Relaxed structures from a DFT study of these cases:
- the etch step (*Si)2SiCl2 + Cl(g) → (*Si)SiCl3 + *Si• (Cl• breaking the Si-Si back bond; once the site has reacted with 1 Cl2) on Si(111), with one Cl on each top Si atom
- the etch step Cl(g) → Cl (on the site's own Si), with the surface's Si-Si and Si-Si (the named bond) parted (the first reaction of Cl• near the Si-Si back bond of (*Si)2SiCl2; once the site has reacted with 1 Cl2) on Si(111), with one Cl on each top Si atom

They can include metastable forms and reference structures, such as a clean host or a free molecule. Learned potentials proposed many of the starting structures, and made any amorphous part.

A slab (Cl12H9Si54, net moment 1 μB), relaxed in r2SCAN+rVV10 with the first 27 atoms held:
75
Lattice="11.531 0 0 -5.7655 9.9861 0 0 0 27.5" pbc="T T F"
H 1.921 1.11 6
H 5.765 1.11 6
H 9.609 1.11 6
H 0 4.439 6
H 3.843 4.439 6
H 7.687 4.439 6
H -1.922 7.767 6
H 1.921 7.767 6
H 5.765 7.767 6
Si 1.922 1.11 7.495
Si 5.765 1.11 7.495
Si 9.609 1.11 7.495
Si 0 4.438 7.495
Si 3.844 4.438 7.495
Si 7.687 4.438 7.495
Si -1.922 7.767 7.495
Si 1.922 7.767 7.495
Si 5.766 7.767 7.495
Si 0 0 8.28
Si 3.844 0 8.28
Si 7.687 0 8.28
Si -1.922 3.329 8.28
Si 1.922 3.329 8.28
Si 5.766 3.329 8.28
Si -3.844 6.657 8.28
Si 0 6.657 8.28
Si 3.844 6.657 8.28
Si -3.727 6.724 10.531
Si 3.845 0.037 10.647
Si 5.741 3.34 10.646
Si 9.588 3.302 10.632
Si 0.037 6.636 10.647
Si 3.843 6.629 10.646
Si 1.897 9.971 10.631
Si 5.73 9.983 10.634
Si 1.903 3.318 10.664
Si 5.927 5.639 11.232
Si 7.649 2.205 11.414
Si -1.909 5.534 11.36
Si 3.813 8.849 11.416
Si -3.85 8.896 11.361
Si -0.022 8.86 11.43
Si -0.025 2.207 11.46
Si 3.801 2.224 11.553
Si 1.91 5.508 11.557
Cl 4.323 4.711 13.26
Si 6.11 5.74 13.562
Si -2.048 5.535 13.684
Si -3.917 8.774 13.687
Si -0.139 2.153 13.834
Si 7.554 2.161 13.769
Si -0.057 8.836 13.789
Si 3.727 8.785 13.773
Si 3.626 2.084 14.006
Si 1.703 5.411 14.01
Si -1.992 7.727 14.526
Si 1.724 0.9 14.576
Si 9.462 1.023 14.556
Si 5.646 1.06 14.629
Si -0.283 4.394 14.582
Si 7.671 4.365 14.55
Si 1.822 7.673 14.63
Si 5.695 7.78 14.55
Si 3.039 3.961 15.408
Cl 4.649 4.874 16.297
Cl 1.662 0.416 16.581
Cl 9.498 1.052 16.614
Cl 7.703 4.39 16.597
Cl -0.626 4.615 16.595
Cl -1.98 7.759 16.575
Cl 5.709 7.765 16.598
Cl 5.747 1.055 16.678
Cl 1.871 7.776 16.685
Cl 2.132 3.381 17.146
Cl 3.129 0.439 19.093

A slab (Cl12H9Si54, net moment 1 μB), relaxed in r2SCAN+rVV10 with the first 27 atoms held:
75
Lattice="11.531 0 0 -5.7655 9.9861 0 0 0 27.5" pbc="T T F"
H 1.921 1.11 6
H 5.765 1.11 6
H 9.609 1.11 6
H 0 4.439 6
H 3.843 4.439 6
H 7.687 4.439 6
H -1.922 7.767 6
H 1.921 7.767 6
H 5.765 7.767 6
Si 1.922 1.11 7.495
Si 5.765 1.11 7.495
Si 9.609 1.11 7.495
Si 0 4.438 7.495
Si 3.844 4.438 7.495
Si 7.687 4.438 7.495
Si -1.922 7.767 7.495
Si 1.922 7.767 7.495
Si 5.766 7.767 7.495
Si 0 0 8.28
Si 3.844 0 8.28
Si 7.687 0 8.28
Si -1.922 3.329 8.28
Si 1.922 3.329 8.28
Si 5.766 3.329 8.28
Si -3.844 6.657 8.28
Si 0 6.657 8.28
Si 3.844 6.657 8.28
Si -3.726 6.727 10.53
Si 3.848 0.046 10.648
Si 5.745 3.342 10.646
Si 9.59 3.297 10.632
Si 0.032 6.635 10.647
Si 3.842 6.626 10.645
Si 1.899 9.966 10.631
Si 5.732 9.98 10.632
Si 1.904 3.317 10.665
Si 5.929 5.642 11.234
Si 7.649 2.2 11.414
Si -1.913 5.53 11.36
Si 3.815 8.846 11.419
Si -3.845 8.899 11.358
Si -0.023 8.861 11.431
Si -0.024 2.202 11.462
Si 3.807 2.235 11.562
Si 1.902 5.508 11.557
Cl 4.301 4.752 13.255
Si 6.111 5.738 13.564
Si -2.054 5.526 13.684
Si -3.909 8.788 13.681
Si -0.133 2.135 13.834
Si 7.559 2.149 13.769
Si -0.055 8.832 13.79
Si 3.735 8.776 13.776
Si 3.631 2.106 14.017
Si 1.688 5.405 14.012
Si -1.991 7.721 14.518
Si 1.744 0.905 14.583
Si 9.465 1.012 14.56
Si 5.642 1.06 14.631
Si -0.294 4.374 14.582
Si 7.663 4.353 14.55
Si 1.824 7.668 14.63
Si 5.713 7.787 14.55
Si 3.045 3.989 15.426
Cl 4.631 4.969 16.281
Cl 1.76 0.488 16.592
Cl 9.499 1.039 16.617
Cl 7.666 4.346 16.593
Cl -0.661 4.561 16.593
Cl -1.972 7.721 16.57
Cl 5.763 7.813 16.597
Cl 5.742 1.039 16.687
Cl 1.873 7.772 16.684
Cl 2.15 3.465 17.188
Cl 5.717 3.012 19.15

A slab (Cl12H9Si54, net moment 1 μB), relaxed in r2SCAN+rVV10 with the first 27 atoms held:
75
Lattice="11.531 0 0 -5.7655 9.9861 0 0 0 27.5" pbc="T T F"
H 1.921 1.11 6
H 5.765 1.11 6
H 9.609 1.11 6
H 0 4.439 6
H 3.843 4.439 6
H 7.687 4.439 6
H -1.922 7.767 6
H 1.921 7.767 6
H 5.765 7.767 6
Si 1.922 1.11 7.495
Si 5.765 1.11 7.495
Si 9.609 1.11 7.495
Si 0 4.438 7.495
Si 3.844 4.438 7.495
Si 7.687 4.438 7.495
Si -1.922 7.767 7.495
Si 1.922 7.767 7.495
Si 5.766 7.767 7.495
Si 0 0 8.28
Si 3.844 0 8.28
Si 7.687 0 8.28
Si -1.922 3.329 8.28
Si 1.922 3.329 8.28
Si 5.766 3.329 8.28
Si -3.844 6.657 8.28
Si 0 6.657 8.28
Si 3.844 6.657 8.28
Si -3.727 6.726 10.531
Si 3.848 0.045 10.649
Si 5.743 3.342 10.647
Si 9.588 3.299 10.632
Si 0.032 6.638 10.647
Si 3.839 6.629 10.645
Si 1.899 9.97 10.632
Si 5.731 9.981 10.633
Si 1.903 3.317 10.665
Si 5.926 5.641 11.23
Si 7.65 2.203 11.416
Si -1.911 5.531 11.358
Si 3.814 8.846 11.419
Si -3.846 8.898 11.356
Si -0.022 8.862 11.429
Si -0.024 2.203 11.457
Si 3.806 2.233 11.56
Si 1.903 5.507 11.553
Cl 4.304 4.742 13.259
Si 6.11 5.743 13.561
Si -2.046 5.53 13.683
Si -3.91 8.784 13.68
Si -0.135 2.132 13.829
Si 7.556 2.151 13.772
Si -0.054 8.837 13.789
Si 3.732 8.777 13.777
Si 3.63 2.099 14.016
Si 1.691 5.409 14.009
Si 7.665 4.356 14.549
Si -1.988 7.724 14.515
Si 1.741 0.902 14.58
Si 9.464 1.013 14.559
Si 5.644 1.058 14.634
Si -0.288 4.365 14.585
Si 1.824 7.669 14.631
Si 5.711 7.789 14.554
Si 3.046 3.98 15.43
Cl 4.632 4.98 16.269
Cl 1.741 0.5 16.592
Cl 9.504 1.046 16.616
Cl 7.698 4.381 16.596
Cl -0.65 4.558 16.597
Cl -1.966 7.733 16.569
Cl 5.771 7.807 16.601
Cl 5.753 1.065 16.685
Cl 1.875 7.771 16.686
Cl 2.166 3.476 17.206
Cl 5.936 3.763 19.094

A slab (Cl12H9Si54, net moment 1 μB), relaxed in r2SCAN+rVV10 with the first 27 atoms held:
75
Lattice="11.531 0 0 -5.7655 9.9861 0 0 0 27.5" pbc="T T F"
H 1.921 1.11 6
H 5.765 1.11 6
H 9.609 1.11 6
H 0 4.439 6
H 3.843 4.439 6
H 7.687 4.439 6
H -1.922 7.767 6
H 1.921 7.767 6
H 5.765 7.767 6
Si 1.922 1.11 7.495
Si 5.765 1.11 7.495
Si 9.609 1.11 7.495
Si 0 4.438 7.495
Si 3.844 4.438 7.495
Si 7.687 4.438 7.495
Si -1.922 7.767 7.495
Si 1.922 7.767 7.495
Si 5.766 7.767 7.495
Si 0 0 8.28
Si 3.844 0 8.28
Si 7.687 0 8.28
Si -1.922 3.329 8.28
Si 1.922 3.329 8.28
Si 5.766 3.329 8.28
Si -3.844 6.657 8.28
Si 0 6.657 8.28
Si 3.844 6.657 8.28
Si 0.012 0.006 10.632
Si 7.695 0.004 10.634
Si 3.849 0.082 10.641
Si 5.675 3.243 10.644
Si -1.912 3.319 10.627
Si 2.026 3.264 10.634
Si 0.008 6.678 10.603
Si 3.835 6.67 10.628
Si 7.67 6.661 10.632
Si 1.916 5.511 11.324
Si -1.914 5.56 11.343
Si 0.046 2.238 11.383
Si 7.671 2.233 11.395
Si 5.732 5.482 11.361
Si -3.816 8.89 11.398
Si -0.008 8.896 11.397
Si 3.858 8.887 11.429
Si 3.844 2.186 11.736
Si 1.779 5.666 13.616
Si 7.722 2.225 13.749
Si 0.074 2.263 13.733
Si -1.884 5.607 13.669
Si 5.952 5.59 13.688
Si -3.784 8.936 13.754
Si 0.012 8.918 13.754
Si 3.869 8.903 13.795
Si 9.679 1.155 14.535
Si 7.804 4.443 14.489
Si -0.004 4.479 14.477
Si -1.889 7.796 14.525
Si 1.943 7.78 14.532
Si 5.795 7.786 14.559
Si 1.911 1.143 14.71
Si 5.937 1.053 14.753
Cl 4.292 4.419 14.986
Si 3.97 2.185 15.332
Cl -0.147 4.55 16.523
Cl 7.888 4.565 16.531
Cl 9.66 1.28 16.591
Cl 2.042 7.448 16.567
Cl 5.721 7.526 16.6
Cl -1.901 7.829 16.587
Cl 6.511 0.547 16.692
Cl 1.313 0.665 16.652
Si 3.942 2.485 17.764
Cl 2.373 3.669 18.287
Cl 5.583 3.479 18.439
Cl 3.835 0.75 18.828

A slab (Cl12H9Si54, net moment 1 μB), relaxed in r2SCAN+rVV10 with the first 27 atoms held:
75
Lattice="11.531 0 0 -5.7655 9.9861 0 0 0 27.5" pbc="T T F"
H 1.921 1.11 6
H 5.765 1.11 6
H 9.609 1.11 6
H 0 4.439 6
H 3.843 4.439 6
H 7.687 4.439 6
H -1.922 7.767 6
H 1.921 7.767 6
H 5.765 7.767 6
Si 1.922 1.11 7.495
Si 5.765 1.11 7.495
Si 9.609 1.11 7.495
Si 0 4.438 7.495
Si 3.844 4.438 7.495
Si 7.687 4.438 7.495
Si -1.922 7.767 7.495
Si 1.922 7.767 7.495
Si 5.766 7.767 7.495
Si 0 0 8.28
Si 3.844 0 8.28
Si 7.687 0 8.28
Si -1.922 3.329 8.28
Si 1.922 3.329 8.28
Si 5.766 3.329 8.28
Si -3.844 6.657 8.28
Si 0 6.657 8.28
Si 3.844 6.657 8.28
Si -3.727 6.724 10.531
Si 3.845 0.037 10.647
Si 5.741 3.339 10.646
Si 9.588 3.302 10.632
Si 0.037 6.636 10.647
Si 3.843 6.629 10.646
Si 1.897 9.97 10.631
Si 5.73 9.983 10.634
Si 1.903 3.318 10.664
Si 5.928 5.639 11.232
Si 7.65 2.205 11.415
Si -1.909 5.534 11.361
Si 3.813 8.849 11.416
Si -3.85 8.896 11.36
Si -0.022 8.86 11.43
Si -0.025 2.207 11.46
Si 3.802 2.224 11.553
Si 1.91 5.508 11.556
Cl 4.323 4.712 13.26
Si 6.111 5.738 13.561
Si -2.048 5.534 13.684
Si -3.917 8.774 13.686
Si -0.139 2.153 13.834
Si 7.555 2.159 13.771
Si -0.057 8.836 13.79
Si 3.728 8.785 13.773
Si 3.626 2.084 14.005
Si 1.702 5.411 14.009
Si -1.992 7.726 14.526
Si 1.724 0.9 14.575
Si 9.463 1.022 14.558
Si 5.645 1.059 14.63
Si -0.283 4.394 14.583
Si 7.671 4.364 14.551
Si 1.823 7.673 14.63
Si 5.695 7.779 14.55
Si 3.039 3.96 15.406
Cl 4.648 4.874 16.296
Cl 1.654 0.412 16.578
Cl 9.506 1.05 16.616
Cl 7.703 4.388 16.598
Cl -0.625 4.617 16.595
Cl -1.98 7.756 16.575
Cl 5.71 7.765 16.597
Cl 5.744 1.054 16.68
Cl 1.873 7.775 16.684
Cl 2.124 3.381 17.14
Cl 3.12 0.478 19.056

A slab (Cl12H9Si54, net moment 1 μB), relaxed in r2SCAN+rVV10 with the first 27 atoms held:
75
Lattice="11.531 0 0 -5.7655 9.9861 0 0 0 27.5" pbc="T T F"
H 1.921 1.11 6
H 5.765 1.11 6
H 9.609 1.11 6
H 0 4.439 6
H 3.843 4.439 6
H 7.687 4.439 6
H -1.922 7.767 6
H 1.921 7.767 6
H 5.765 7.767 6
Si 1.922 1.11 7.495
Si 5.765 1.11 7.495
Si 9.609 1.11 7.495
Si 0 4.438 7.495
Si 3.844 4.438 7.495
Si 7.687 4.438 7.495
Si -1.922 7.767 7.495
Si 1.922 7.767 7.495
Si 5.766 7.767 7.495
Si 0 0 8.28
Si 3.844 0 8.28
Si 7.687 0 8.28
Si -1.922 3.329 8.28
Si 1.922 3.329 8.28
Si 5.766 3.329 8.28
Si -3.844 6.657 8.28
Si 0 6.657 8.28
Si 3.844 6.657 8.28
Si -3.726 6.725 10.53
Si 3.846 0.044 10.648
Si 5.743 3.342 10.646
Si 9.589 3.298 10.632
Si 0.034 6.634 10.647
Si 3.843 6.627 10.645
Si 1.898 9.968 10.631
Si 5.731 9.981 10.632
Si 1.904 3.317 10.665
Si 5.929 5.641 11.235
Si 7.648 2.202 11.414
Si -1.911 5.531 11.36
Si 3.813 8.847 11.418
Si -3.848 8.897 11.358
Si -0.024 8.861 11.43
Si -0.025 2.204 11.461
Si 3.805 2.232 11.561
Si 1.906 5.508 11.558
Cl 4.309 4.736 13.254
Si 6.11 5.738 13.567
Si -2.05 5.526 13.682
Si -3.914 8.786 13.681
Si -0.134 2.139 13.833
Si 7.557 2.153 13.769
Si -0.057 8.831 13.789
Si 3.732 8.78 13.775
Si 3.625 2.103 14.017
Si 1.696 5.407 14.013
Si -1.996 7.722 14.517
Si 1.737 0.902 14.582
Si 9.462 1.016 14.56
Si 5.638 1.061 14.628
Si -0.286 4.379 14.581
Si 7.668 4.357 14.551
Si 1.824 7.67 14.63
Si 5.706 7.786 14.55
Si 3.05 3.985 15.429
Cl 4.653 4.943 16.278
Cl 1.74 0.489 16.592
Cl 9.493 1.044 16.617
Cl 7.684 4.347 16.594
Cl -0.642 4.574 16.593
Cl -1.981 7.725 16.57
Cl 5.746 7.809 16.597
Cl 5.739 1.011 16.685
Cl 1.873 7.771 16.685
Cl 2.162 3.463 17.195
Cl 5.696 2.862 19.123

A slab (Cl12H9Si54, net moment 1 μB), relaxed in r2SCAN+rVV10 with the first 27 atoms held:
75
Lattice="11.531 0 0 -5.7655 9.9861 0 0 0 27.5" pbc="T T F"
H 1.921 1.11 6
H 5.765 1.11 6
H 9.609 1.11 6
H 0 4.439 6
H 3.843 4.439 6
H 7.687 4.439 6
H -1.922 7.767 6
H 1.921 7.767 6
H 5.765 7.767 6
Si 1.922 1.11 7.495
Si 5.765 1.11 7.495
Si 9.609 1.11 7.495
Si 0 4.438 7.495
Si 3.844 4.438 7.495
Si 7.687 4.438 7.495
Si -1.922 7.767 7.495
Si 1.922 7.767 7.495
Si 5.766 7.767 7.495
Si 0 0 8.28
Si 3.844 0 8.28
Si 7.687 0 8.28
Si -1.922 3.329 8.28
Si 1.922 3.329 8.28
Si 5.766 3.329 8.28
Si -3.844 6.657 8.28
Si 0 6.657 8.28
Si 3.844 6.657 8.28
Si -3.729 6.728 10.533
Si 3.849 0.05 10.65
Si 5.746 3.344 10.648
Si 9.59 3.298 10.631
Si 0.028 6.637 10.646
Si 3.84 6.627 10.645
Si 1.898 9.968 10.631
Si 5.732 9.978 10.631
Si 1.906 3.317 10.665
Si 5.926 5.64 11.236
Si 7.652 2.202 11.413
Si -1.914 5.529 11.356
Si 3.814 8.845 11.416
Si -3.843 8.901 11.358
Si -0.023 8.861 11.428
Si -0.022 2.2 11.452
Si 1.901 5.509 11.55
Si 3.81 2.239 11.564
Cl 4.289 4.77 13.273
Si 6.113 5.741 13.568
Si -2.06 5.528 13.679
Si -3.907 8.794 13.683
Si -0.129 2.128 13.821
Si 7.562 2.148 13.768
Si -0.058 8.832 13.787
Si 3.734 8.773 13.774
Si 3.64 2.102 14.022
Si 1.676 5.412 14.005
Si -1.993 7.719 14.516
Si 5.718 7.792 14.548
Si 1.751 0.91 14.584
Si 9.47 1.01 14.553
Si 5.654 1.053 14.631
Si -0.298 4.363 14.558
Si 7.662 4.35 14.551
Si 1.823 7.671 14.63
Si 3.061 3.998 15.414
Cl 4.638 4.962 16.302
Cl 1.786 0.547 16.604
Cl 9.518 1.036 16.612
Cl 7.679 4.371 16.598
Cl -0.649 4.529 16.578
Cl -1.974 7.715 16.569
Cl 5.775 7.831 16.596
Cl 5.778 1.04 16.678
Cl 1.878 7.763 16.686
Cl 2.119 3.558 17.224
Cl 3.826 2.69 19.145
